Relaxed structures: Fm-3m Fe3Al(110) on Fm-3m Au(110)

1 cell of Fe3Al(110) on 2 of Au(110), with [1-10] along [001]; the film is strained by +1.0% and +1.0% in the plane and −1.1% along its normal. The learned potential PET-MAD placed the film on the substrate, for up to three pairs of terminations. DFT then relaxed up to 6 Å on each side of the interface, with the rest of the substrate held and the rest of the film rigid, and the same atoms of each slab alone.

The interface (6 Al, 16 Au and 18 Fe atoms), relaxed in r2SCAN+rVV10:
40
Lattice="0 4.1116 0 -5.8147 0 0 0 0 35.84" pbc="T T F"
Au -4.355 2.052 6.787
Au -1.448 2.052 6.787
Au -5.81 4.108 8.046
Au -2.903 4.108 8.046
Au -4.357 2.054 9.63
Au -1.45 2.054 9.63
Au -5.813 0.001 11.044
Au -2.906 0.001 11.044
Au -4.365 2.063 12.51
Au -1.449 2.063 12.51
Au -2.907 0.013 13.938
Au -5.814 0.017 13.964
Au -4.367 2.083 15.441
Au -1.446 2.083 15.441
Au -2.906 0.022 16.822
Au -5.813 0.055 16.873
Al -2.905 2.049 18.532
Fe -5.813 2.09 18.769
Fe -4.343 4.073 19.036
Fe -1.468 4.073 19.037
Fe -4.343 1.712 20.724
Fe -1.468 1.712 20.724
Fe -2.905 3.719 20.969
Al -5.813 3.752 20.995
Fe -5.813 1.584 22.848
Al -2.905 1.588 22.832
Fe -4.35 3.644 22.951
Fe -1.461 3.644 22.952
Fe -4.359 1.254 24.911
Fe -1.452 1.254 24.911
Al -5.813 3.31 24.911
Fe -2.905 3.31 24.911
Fe -5.813 1.254 26.922
Al -2.905 1.254 26.922
Fe -4.359 3.31 26.922
Fe -1.452 3.31 26.922
Fe -4.359 1.254 28.934
Fe -1.452 1.254 28.934
Al -5.813 3.31 28.934
Fe -2.905 3.31 28.934

The strained slab of Fm-3m Fe3Al(110) alone (6 Al and 18 Fe atoms), relaxed in r2SCAN+rVV10:
24
Lattice="0 4.1116 0 -5.8147 0 0 0 0 24" pbc="T T F"
Al -2.923 1.931 6.865
Fe -4.462 3.986 6.862
Fe -1.383 3.986 6.862
Fe -0.015 1.933 7.078
Fe -4.361 1.932 8.949
Fe -1.484 1.932 8.948
Fe -2.923 3.987 8.921
Al -0.015 3.988 8.988
Al -2.922 1.931 10.973
Fe -0.015 1.931 10.974
Fe -4.359 3.986 10.978
Fe -1.485 3.986 10.977
Fe -4.376 1.93 13.006
Fe -1.469 1.93 13.006
Fe -2.922 3.986 13.006
Al -0.015 3.986 13.006
Al -2.922 1.93 15.017
Fe -0.015 1.93 15.017
Fe -4.376 3.986 15.017
Fe -1.469 3.986 15.017
Fe -4.376 1.93 17.028
Fe -1.469 1.93 17.028
Fe -2.922 3.986 17.028
Al -0.015 3.986 17.028
